Relaxed surfaces of ClCs2Zn2As2 (I4/mmm)

Miller indices refer to the conventional cell with roughly a = 4.0 Å, c = 24.5 Å. A slab's termination, or an adsorbate's site, needn't be the most stable one. Unless it was free, the lattice is the bulk crystal's, which may come from another functional.

A (116) slab (10 As, 5 Cl, 10 Cs and 10 Zn atoms), relaxed in r2SCAN:
35
Lattice="5.6959 0 0 0 14.8991 0 0 0 27.9793" pbc="T T F"
As 2.848 0.548 7.685
Cs 0 12.27 8.126
Cl 0 8.908 9.138
Zn 1.415 1.081 9.451
Zn 4.281 1.081 9.451
As 2.848 13.7 9.633
Cs 0 5.627 10.036
Cs 2.848 10.104 10.565
As 0 1.657 11.231
Cl 2.848 6.721 11.581
Zn 1.382 14.272 11.693
Zn 4.314 14.272 11.693
As 0 12.198 11.901
Cs 2.848 3.455 12.849
Cs 0 8.634 12.892
As 2.848 14.681 13.683
Cl 0 5.1 13.99
Zn 1.438 12.55 13.99
Zn 4.258 12.55 13.99
As 2.848 10.418 14.296
Cs 0 1.566 15.087
Cs 2.848 6.745 15.131
As 0 12.901 16.078
Zn 1.382 10.827 16.286
Zn 4.314 10.827 16.286
Cl 2.848 3.479 16.398
As 0 8.544 16.749
Cs 2.848 0.096 17.414
Cs 0 4.574 17.943
As 2.848 11.4 18.346
Zn 1.415 9.119 18.529
Zn 4.281 9.119 18.529
Cl 0 1.293 18.841
Cs 0 12.829 19.853
As 2.848 9.652 20.295

A (116) slab (10 As, 5 Cl, 10 Cs and 10 Zn atoms), relaxed in r2SCAN with the first 13 atoms held:
35
Lattice="5.6959 0 0 0 14.8991 0 0 0 27.7726" pbc="T T F"
Cs 2.848 13.347 11.723
As 0 4.643 12.583
Zn 1.424 2.55 12.856
Zn 4.272 2.55 12.856
Cl 2.848 10 12.856
As 0 0.457 13.129
Cs 2.848 6.652 13.99
Cs 0 11.714 14.056
As 2.848 3.01 14.916
Zn 1.424 0.917 15.189
Zn 4.272 0.917 15.189
Cl 0 8.366 15.189
As 2.848 13.723 15.463
Cl 2.847 13.857 8.073
As 5.688 4.002 8.297
Cs 2.851 10.742 8.515
Zn 1.41 5.822 8.68
Zn 4.268 5.82 8.68
Cs 5.695 0.31 8.921
As 2.84 7.319 9.621
Cl 0.001 11.671 10.408
Zn 1.313 3.957 10.575
Zn 4.371 3.967 10.586
As 2.845 2.109 10.747
Cs 5.692 8.464 11.575
Cs 5.693 4.729 16.164
Cs 2.868 10.096 16.307
Zn 1.196 13.867 17.233
As 5.691 1.118 17.397
Zn 4.113 14.14 17.554
Cl 2.806 6.449 17.995
As 0.34 11.809 18.243
Cs 2.831 2.769 18.603
Cs 5.643 8.244 18.774
As 3.995 12.357 19.173

A (103) slab (8 As, 4 Cl, 8 Cs and 8 Zn atoms), relaxed in r2SCAN with the first 12 atoms held:
28
Lattice="4.0276 0 0 -2.0138 13.6193 0 0 0 30.396" pbc="T T F"
Zn 2.014 3.683 12.491
Cs 0 12.815 12.516
Cl 2.014 10.046 13.393
Zn 0 2.79 14.296
Cs 0 7.277 14.27
As 2.014 4.186 14.987
As 0 0.5 15.409
Zn 2.014 1.896 16.1
Cs 0 11.028 16.126
Cl 2.014 8.259 17.003
Zn 0 1.003 17.905
Cs 0 5.491 17.88
Cs 2.014 0.527 8.621
As 0 3.375 8.977
Zn 2.014 4.63 9.446
Cl 2.014 11.749 9.748
Cs 0 9.157 10.615
Zn 0 4.972 11.193
As 0 2.418 11.416
As 2.014 6.232 11.381
As 2.014 2.268 18.98
As 2.014 12.073 19.015
Zn 0 13.334 19.203
Cs 0 9.148 19.781
Cl 2.014 6.556 20.648
Zn 0 0.057 20.95
As 2.014 1.311 21.419
Cs 0 4.159 21.775

A (112) slab (8 As, 4 Cl, 8 Cs and 8 Zn atoms), relaxed in r2SCAN with the first 12 atoms held:
28
Lattice="5.6959 0 0 0 12.5338 0 0 0 26.7658" pbc="T T F"
Cs 0 8.555 11.521
Zn 1.424 4.326 11.996
Zn 4.272 4.326 11.996
Cl 2.848 10.592 11.996
Cs 0 0.096 12.472
As 2.848 2.485 13.029
As 0 5.519 13.737
Cs 2.848 7.908 14.294
Zn 1.424 3.678 14.77
Zn 4.272 3.678 14.77
Cl 0 9.945 14.77
Cs 2.848 11.983 15.245
As 0 4.113 7.822
Cs 2.848 9.315 8.585
Cl 0 11.082 9.02
Zn 1.434 5.177 9.321
Zn 4.262 5.177 9.321
Cs 2.848 1.098 9.371
As 0 3.094 10.237
As 2.848 6.3 10.819
As 0 1.704 15.947
As 2.848 4.91 16.529
Zn 1.414 2.827 17.445
Zn 4.282 2.827 17.445
Cs 0 6.906 17.395
Cl 2.848 9.456 17.746
Cs 0 11.223 18.181
As 2.848 3.891 18.943

A (001) slab (4 As, 2 Cl, 4 Cs and 4 Zn atoms), relaxed in r2SCAN with the first 8 atoms held:
14
Lattice="5.6959 0 0 0 5.6959 0 0 0 28.586" pbc="T T F"
Cs 0 0 12.375
Cs 2.848 2.848 12.375
As 2.848 0 14.827
As 0 2.848 14.827
Zn 1.424 1.424 16.385
Zn 4.272 1.424 16.385
Zn 1.424 4.272 16.385
Zn 4.272 4.272 16.385
Cs 0 0 8.585
Cl 2.848 0 10.27
Cl 0 2.848 10.268
As 0 0 17.939
As 2.848 2.848 17.94
Cs 0 2.848 19.977
